Relaxed point defects in MgCd4Te5 (I-4)

Each is one defect in a periodic cell, named by the atoms that it adds and removes. Nearby atoms may have rearranged, and its site needn't be the most stable one. Unless it was free, the lattice is the bulk crystal's, which may come from another functional.

Cd in place of one Te atom (Cd21Mg5Te24, charge -3, atomic moments summing to 0.4 μB), relaxed in r2SCAN+rVV10:
50
Lattice="0 10.2794 0 -10.2794 0 0 -5.1397 5.1397 16.2515" pbc="T T T"
Cd -4.142 1.983 0.016
Cd -8.113 4.035 0.012
Cd -2.071 6.245 0.066
Cd -6.165 8.184 0.059
Mg -0.025 10.096 0.075
Te -9.165 1.885 1.494
Te -3.137 4.098 1.547
Te -7.175 6.11 1.646
Te -5.109 10.224 1.698
Te -0.879 8.093 1.792
Cd -10.946 3.633 2.985
Mg -5.112 5.098 3.225
Cd -2.957 9.256 3.366
Cd -7.243 11.203 3.378
Cd -9.509 6.068 3.528
Te -1.868 11.499 4.72
Te -6.074 3.058 4.847
Te -8.411 9.076 4.795
Te -4.232 7.195 4.891
Cd -10.564 4.329 5.658
Cd -7.915 5.181 5.743
Cd -3.934 2.112 6.416
Mg -10.22 10.415 6.429
Cd -2.062 6.148 6.469
Cd -6.294 8.36 6.485
Te -9.215 12.613 7.836
Te -11.344 8.378 8.054
Te -5.128 10.386 8.084
Te -3.268 4.15 8.296
Te -7.105 6.295 8.299
Cd -11.288 3.053 9.579
Cd -7.36 11.394 9.563
Cd -9.327 7.29 9.695
Cd -3.115 9.298 9.73
Mg -5.223 5.138 9.914
Te -10.303 5.14 11.302
Te -4.131 7.223 11.399
Te -8.218 9.32 11.368
Te -12.282 11.328 11.385
Te -6.218 13.312 11.4
Cd -8.268 4.134 12.986
Cd -12.355 6.118 12.978
Mg -10.252 10.29 12.973
Cd -4.117 12.29 13.001
Cd -6.212 8.233 13.055
Te -11.243 8.205 14.517
Te -9.27 12.321 14.594
Te -13.383 14.356 14.644
Te -7.147 6.095 14.685
Te -5.12 10.261 14.691

One interstitial Mg atom (Cd40Mg11Te50, charge +2), relaxed in r2SCAN+rVV10:
101
Lattice="10.2794 10.2794 6.5006 -10.2794 0 13.0012 15.419 -5.1397 3.2503" pbc="T T T"
Cd 3.063 1.008 3.063
Cd 11.304 -3.087 3.246
Cd 7.22 -1.057 3.242
Te 16.388 -3.09 4.816
Te 2.027 -1.008 4.907
Te 12.299 -1.018 4.889
Te -2.072 1.02 4.877
Te 8.285 0.987 4.868
Te 4.108 3.062 4.885
Te 10.28 5.132 4.883
Cd 4.154 -2.224 6.502
Cd 14.357 -2.062 6.485
Mg -0.142 -0.047 6.499
Mg 10.3 -0.003 6.509
Mg 3.111 1.019 6.513
Cd 6.35 2.092 6.521
Cd 16.438 2.081 6.48
Cd 12.34 4.091 6.492
Cd 1.981 4.269 6.523
Cd 8.226 6.17 6.488
Te 9.262 -2.038 8.086
Te -5.148 -0.008 8.135
Te 5.14 -0.01 8.136
Te 15.375 0.016 8.098
Te 1.021 2.013 8.101
Te 11.292 2.031 8.105
Te 21.559 2.01 8.12
Te 17.442 4.117 8.146
Te 13.409 6.143 8.137
Te 9.242 8.271 8.098
Te 7.188 4.159 8.183
Te 3.115 6.185 8.183
Cd 11.236 7.056 9.616
Cd 19.519 3.091 9.739
Mg 15.418 5.109 9.748
Cd 11.285 -3.098 9.761
Cd -3.101 -1.049 9.76
Cd 13.339 1.045 9.767
Cd 9.276 3.078 9.754
Mg 5.139 5.152 9.768
Cd 7.166 9.235 9.756
Cd 7.344 -1.115 9.888
Cd 3.08 1.02 9.934
Cd -1.159 3.153 9.876
Te 16.461 7.143 11.333
Te 6.13 -3.134 11.372
Te 2.013 -1.065 11.428
Te 12.303 -1.021 11.382
Te -2.024 0.982 11.401
Te 8.247 1.039 11.412
Te 4.14 3.137 11.386
Te 14.398 3.104 11.359
Te 10.278 5.141 11.407
Te 20.549 5.138 11.374
Te 0.019 5.157 11.406
Te 6.148 7.168 11.364
Cd 8.221 -4.127 13.021
Cd 4.108 -2.081 13.035
Mg -0.002 -0.007 13.026
Mg 10.28 -0.003 13.013
Cd -4.109 2.068 12.979
Cd 6.168 2.057 13.035
Cd 16.43 2.086 13.012
Cd 12.341 4.08 13.012
Cd 18.5 6.134 13.019
Cd 8.19 6.154 13.013
Cd 4.109 8.211 13.01
Cd 2.065 4.115 13.05
Te -1.013 -2.05 14.598
Te 9.265 -2.039 14.598
Te -5.102 -0.032 14.592
Te 5.129 -0.008 14.632
Te 1.013 2.022 14.605
Te 11.288 2.02 14.612
Te 9.25 8.217 14.625
Te 3.09 -4.148 14.652
Te -3.118 4.103 14.66
Te 7.175 4.116 14.663
Te 17.451 4.117 14.667
Te 13.37 6.112 14.685
Te 3.112 6.159 14.662
Cd 7.208 -1.018 16.232
Cd -1.014 3.087 16.239
Mg 5.137 5.132 16.249
Cd 1.027 7.187 16.249
Cd 3.071 1.027 16.259
Cd 13.337 1.03 16.277
Cd 9.247 3.061 16.258
Mg 15.422 5.105 16.266
Cd 11.285 7.166 16.264
Te 4.118 3.105 17.846
Te 8.234 0.996 17.911
Te 14.398 3.09 17.869
Te 10.272 5.113 17.891
Te 6.159 7.151 17.853
Te 2.024 9.253 17.895
Mg 10.293 0.037 19.469
Cd 12.332 4.086 19.51
Cd 8.212 6.153 19.507
Cd 4.105 8.195 19.458
Mg 15.414 5.131 22.72

One interstitial Cd atom (Cd41Mg10Te50, charge +2), relaxed in r2SCAN+rVV10:
101
Lattice="10.2794 10.2794 6.5006 -10.2794 0 13.0012 15.419 -5.1397 3.2503" pbc="T T T"
Cd 2.977 0.836 3.09
Cd 11.294 -3.055 3.234
Cd 7.206 -1.056 3.25
Te 16.402 -3.08 4.832
Te 4.109 3.07 4.805
Te 2.023 -1.028 4.924
Te 12.302 -1.012 4.891
Te -2.034 1.027 4.905
Te 8.269 0.996 4.875
Cd 4.12 -2.082 6.493
Cd 14.356 -2.065 6.495
Mg -0.022 -0.001 6.498
Mg 10.279 -0.021 6.499
Cd 6.203 1.916 6.492
Cd 16.434 2.076 6.468
Cd 1.919 4.067 6.495
Cd 12.364 4.116 6.503
Cd 5.142 5.131 6.496
Cd 8.357 6.2 6.511
Te 9.273 -2.03 8.109
Te -5.138 0.01 8.137
Te 15.388 0.026 8.096
Te 1.007 2.004 8.123
Te 11.307 2.023 8.075
Te 21.592 2.061 8.064
Te 17.424 4.134 8.125
Te 13.389 6.155 8.148
Te 9.275 8.278 8.125
Te 5.121 -0.029 8.157
Te 7.202 4.099 8.19
Te 3.074 6.17 8.182
Cd -1.054 3.061 9.745
Cd 19.49 3.216 9.747
Mg 15.417 5.157 9.748
Cd 11.323 7.192 9.739
Cd 11.306 -3.08 9.755
Cd 7.213 -1.055 9.755
Cd -3.082 -1.032 9.754
Cd 3.068 1.017 9.777
Cd 13.342 1.011 9.771
Cd 7.209 9.268 9.775
Cd 9.437 2.976 9.903
Mg 5.136 5.144 9.884
Te 14.387 3.119 11.327
Te 6.154 -3.109 11.36
Te 2.024 -1.024 11.402
Te 12.303 -1.018 11.402
Te -2.027 1.003 11.396
Te 8.223 0.987 11.424
Te 4.118 3.084 11.376
Te 0.009 5.102 11.386
Te 10.276 5.17 11.399
Te 20.579 5.171 11.397
Te 6.163 7.201 11.373
Te 16.434 7.168 11.351
Cd 8.215 -4.114 13.006
Cd 4.114 -2.047 12.985
Mg -0.002 -0.004 12.995
Mg 10.285 -0.014 13.015
Cd -4.11 2.052 12.965
Cd 6.163 2.063 13.028
Cd 2.071 4.101 13.039
Cd 12.344 4.12 13.024
Cd 8.207 6.181 13.035
Cd 18.495 6.202 13
Cd 4.12 8.225 13.033
Cd 16.266 2.159 13.148
Te -1.019 -2.03 14.594
Te 9.265 -2.04 14.601
Te -5.113 -0.014 14.606
Te 5.129 -0.004 14.631
Te 1.015 2.014 14.599
Te 11.297 2.031 14.591
Te -3.087 4.102 14.624
Te 7.167 4.131 14.649
Te 9.266 8.256 14.607
Te 3.11 -4.107 14.665
Te 17.485 4.153 14.66
Te 3.113 6.153 14.651
Te 13.39 6.156 14.656
Cd 7.206 -1.026 16.222
Cd 13.344 1.018 16.235
Cd -1.02 3.057 16.226
Cd 9.248 3.076 16.217
Mg 5.139 5.14 16.248
Mg 15.428 5.158 16.25
Cd 11.306 7.213 16.238
Cd 3.073 1.027 16.256
Cd 1.054 7.202 16.251
Te 4.116 3.111 17.84
Te 14.436 3.078 17.828
Te 0.023 5.113 17.85
Te 6.152 7.166 17.843
Te 8.222 1.027 17.871
Te 10.247 5.141 17.862
Te 2.034 9.262 17.898
Mg 10.277 0.002 19.362
Cd 12.437 4.29 19.35
Cd 8.202 6.19 19.502
Cd 4.108 8.196 19.476
Mg 0.01 10.276 19.481

One Mg vacancy (Cd40Mg9Te50, charge -2), relaxed in r2SCAN+rVV10:
99
Lattice="10.2794 10.2794 6.5006 -10.2794 0 13.0012 15.419 -5.1397 3.2503" pbc="T T T"
Te 5.124 -0.004 1.63
Cd 2.957 1.104 3.136
Cd 11.418 -3.134 3.173
Cd 7.193 -1.026 3.238
Te 16.332 -3.314 4.666
Te 2.018 -1.007 4.838
Te -2.024 1.006 4.842
Te 4.118 3.092 4.827
Te 12.317 -1.036 4.909
Te 8.251 1.01 4.903
Te 10.273 5.162 4.883
Cd 14.522 -2.121 6.383
Mg -0.002 -0.001 6.445
Cd 4.066 -2.044 6.463
Mg 10.29 -0.02 6.498
Mg 20.553 0.017 6.509
Cd 6.157 2.066 6.493
Cd 16.457 2.05 6.489
Cd 2.069 4.103 6.487
Cd 12.338 4.134 6.51
Cd 8.258 6.278 6.585
Te 9.364 8.457 7.911
Te 9.254 -2.036 8.118
Te -5.154 0.01 8.141
Te 5.141 -0.011 8.131
Te 15.417 -0.024 8.105
Te 1.017 2.017 8.094
Te 11.292 2.028 8.103
Te 21.586 2.037 8.096
Te 7.169 4.138 8.134
Te 17.446 4.124 8.149
Te 3.105 6.153 8.147
Te 13.378 6.177 8.154
Cd 11.172 7.26 9.628
Cd 7.322 9.178 9.635
Cd 11.335 -3.117 9.717
Cd -3.082 -1.035 9.747
Cd 13.364 1.009 9.743
Cd -1.021 3.072 9.748
Cd 9.237 3.084 9.746
Cd 19.552 3.087 9.743
Mg 5.149 5.146 9.75
Mg 15.4 5.151 9.735
Cd 7.179 -1.073 9.796
Cd 3.075 1.014 9.769
Te 14.401 3.105 11.347
Te 6.16 7.191 11.331
Te 6.147 -3.123 11.419
Te 2.049 -1.03 11.422
Te 12.309 -1.031 11.395
Te -2.027 1.01 11.405
Te 8.246 1.013 11.402
Te 4.126 3.114 11.355
Te -0.007 5.144 11.387
Te 20.569 5.146 11.385
Te 10.28 5.163 11.353
Te 16.427 7.169 11.357
Mg 0.005 -0.014 13.007
Mg 10.275 -0.018 13.01
Cd 6.159 2.043 13.019
Cd -4.132 2.059 12.998
Cd 16.449 2.069 13.003
Cd 2.07 4.128 13.026
Cd 12.329 4.129 12.997
Cd 8.212 6.176 12.987
Cd 18.501 6.155 13.001
Cd 4.126 8.219 13.002
Cd 8.169 -4.248 13.116
Cd 4.034 -2.192 13.119
Te -0.996 -2.039 14.624
Te 9.252 -2.041 14.595
Te 5.146 -0.026 14.629
Te 1.016 2.03 14.607
Te 11.301 2.032 14.599
Te -3.111 4.129 14.65
Te 7.175 4.132 14.65
Te 9.273 8.258 14.59
Te 17.435 4.129 14.672
Te 3.101 6.174 14.671
Te 13.395 6.16 14.655
Te 3.314 -4.234 14.841
Cd 7.157 -1.143 16.331
Cd 3.087 1 16.262
Cd 13.37 1.076 16.3
Cd -1.023 3.098 16.266
Cd 9.256 3.08 16.262
Mg 15.41 5.146 16.305
Mg 5.143 5.155 16.256
Cd 11.302 7.204 16.258
Cd 1.105 7.322 16.369
Te 8.243 0.996 17.88
Te 4.124 3.11 17.852
Te 14.411 3.125 17.919
Te 10.298 5.135 17.896
Te 6.145 7.183 17.868
Te 1.831 9.368 18.088
Cd 4.006 8.271 19.419
Cd 8.221 6.181 19.506
Cd 12.388 4.242 19.624

One Cd vacancy (Cd39Mg10Te50, charge -2), relaxed in r2SCAN+rVV10:
99
Lattice="10.2794 10.2794 6.5006 -10.2794 0 13.0012 15.419 -5.1397 3.2503" pbc="T T T"
Cd 2.927 1.081 3.121
Cd 11.33 -3.068 3.238
Cd 7.179 -1.017 3.226
Mg 15.46 -5.036 3.311
Te 16.529 -2.899 4.644
Te 4.108 3.094 4.8
Te 2.026 -0.993 4.868
Te 12.325 -1.006 4.888
Te -2.024 1.039 4.874
Te 8.245 1.01 4.898
Cd 14.502 -2.14 6.36
Cd 16.596 1.991 6.376
Cd 2.047 4.106 6.444
Cd 4.093 -2.044 6.48
Mg -0.007 0.004 6.477
Mg 10.295 -0.012 6.48
Cd 6.132 2.068 6.466
Cd 12.375 4.076 6.474
Cd 8.208 6.173 6.492
Te 9.254 -2.02 8.107
Te -5.156 0.024 8.143
Te 5.141 0.002 8.134
Te 15.419 -0.012 8.059
Te 1.01 2.036 8.088
Te 11.287 2.026 8.101
Te 21.56 2.009 8.075
Te 7.168 4.117 8.143
Te 17.444 4.098 8.121
Te 3.106 6.136 8.138
Te 13.385 6.146 8.135
Te 9.268 8.263 8.078
Cd 11.317 -3.075 9.744
Cd 13.384 0.994 9.718
Cd -1.049 3.072 9.737
Cd 19.529 3.066 9.726
Mg 15.427 5.129 9.726
Cd 11.3 7.206 9.734
Cd -3.079 -1.016 9.75
Cd 7.196 -1.031 9.806
Cd 3.066 1.037 9.761
Cd 9.234 3.043 9.767
Mg 5.136 5.126 9.755
Cd 7.215 9.259 9.75
Te 14.408 3.101 11.334
Te 6.152 7.173 11.349
Te 16.428 7.168 11.341
Te 6.159 -3.104 11.404
Te 2.051 -1.014 11.417
Te 12.29 -1 11.403
Te -2.047 1.023 11.41
Te 8.232 1.016 11.446
Te 4.145 3.095 11.37
Te -0.008 5.141 11.373
Te 10.278 5.139 11.372
Te 20.555 5.136 11.366
Cd -4.222 2.125 12.902
Mg -0.002 0.009 12.988
Cd 16.452 2.062 12.991
Cd 2.063 4.102 12.998
Cd 12.344 4.095 13.009
Cd 8.207 6.148 13.022
Cd 18.498 6.176 13.004
Cd 4.118 8.234 13.014
Cd 8.294 -3.966 13.122
Cd 4.17 -1.925 13.1
Mg 10.228 -0.095 13.079
Cd 6.084 1.934 13.12
Te 3.124 -4.116 14.637
Te -1.017 -2.033 14.595
Te -5.153 0.029 14.62
Te 1.034 2.02 14.606
Te 11.275 2.032 14.593
Te 7.177 4.099 14.65
Te 13.397 6.158 14.645
Te 9.272 8.252 14.598
Te -3.121 4.118 14.65
Te 17.445 4.13 14.654
Te 3.111 6.151 14.651
Te 9.066 -1.896 14.778
Te 5.379 -0.129 14.824
Cd 3.194 0.955 16.139
Cd -1.034 3.076 16.227
Cd 13.325 1.028 16.255
Cd 9.197 2.958 16.337
Mg 5.147 5.109 16.252
Mg 15.431 5.176 16.283
Cd 1.04 7.227 16.263
Cd 11.315 7.206 16.263
Te 8.161 0.783 17.715
Te 4.146 3.066 17.839
Te 14.407 3.109 17.848
Te 6.148 7.168 17.845
Te 0.009 5.136 17.875
Te 10.276 5.122 17.857
Te 2.031 9.299 17.897
Mg 10.175 0.04 19.408
Cd 12.338 4.123 19.514
Cd 8.221 6.154 19.495
Cd 4.104 8.24 19.497
